Relaxed surfaces of YGe3Al3 (P63/mmc)

Miller indices refer to the conventional cell with roughly a = 4.2 Å, c = 20.3 Å. A slab's termination, or an adsorbate's site, needn't be the most stable one. Unless it was free, the lattice is the bulk crystal's, which may come from another functional.

A (0001) slab (6 Al, 6 Ge and 2 Y atoms), relaxed in r2SCAN with the first 7 atoms held:
14
Lattice="4.1634 0 0 -2.0817 3.6056 0 0 0 33.0968" pbc="T T F"
Y 0 0 12.734
Ge 0 2.404 14.496
Al 2.082 1.202 15.279
Ge 2.082 1.202 17.818
Al 0 2.404 17.818
Al 2.082 1.202 20.357
Ge 0 2.404 21.14
Ge 0 2.404 7.535
Al 2.082 1.202 8.161
Al 0 2.404 10.082
Ge 2.082 1.202 11.036
Y 0 0 22.842
Ge 2.082 1.202 24.844
Al 0 2.404 25.232
